Relaxed crystal structures

Zr2B2N (R-3m), relaxed in PBEsol:
{"group": "R-3m", "cell": {"a": 3.161, "c": 18.712}, "sites": [["Zr", "6c", 0, 0, 0.4066], ["B", "6c", 0, 0, 0.1689], ["N", "3a", 0, 0, 0]]}

Zr2B2N (P-6m2), relaxed in r2SCAN:
{"group": "P-6m2", "cell": {"a": 3.153, "c": 6.487}, "sites": [["Zr", "2g", 0, 0, 0.2283], ["B", "1d", "1/3", "2/3", 0.5], ["B", "1f", "2/3", "1/3", 0.5], ["N", "1c", "1/3", "2/3", 0]]}

Zr3B2N2 (R3m), relaxed in r2SCAN:
{"group": "R3m", "cell": {"a": 3.189, "c": 27.287}, "sites": [["Zr", "3a", 0, 0, 0], ["Zr", "3a", 0, 0, 0.1079], ["Zr", "3a", 0, 0, 0.8719], ["N", "3a", 0, 0, 0.7234], ["N", "3a", 0, 0, 0.4865], ["B", "3a", 0, 0, 0.2706], ["B", "3a", 0, 0, 0.6033]]}

Hf2BN (R-3m), relaxed in r2SCAN:
{"group": "R-3m", "cell": {"a": 3.288, "c": 16.332}, "sites": [["Hf", "6c", 0, 0, 0.2515], ["B", "3b", 0, 0, 0.5], ["N", "3a", 0, 0, 0]]}

Ta2B2N (P-6m2), relaxed in PBEsol:
{"group": "P-6m2", "cell": {"a": 3.017, "c": 6.155}, "sites": [["Ta", "2g", 0, 0, 0.2327], ["B", "1d", "1/3", "2/3", 0.5], ["B", "1f", "2/3", "1/3", 0.5], ["N", "1c", "1/3", "2/3", 0]]}

Hf2B2N (P63/mmc), relaxed in r2SCAN:
{"group": "P6_3/mmc", "cell": {"a": 3.138, "c": 12.433}, "sites": [["Hf", "4f", "1/3", "2/3", 0.111], ["B", "2b", 0, 0, 0.25], ["B", "2d", "1/3", "2/3", 0.75], ["N", "2a", 0, 0, 0]]}
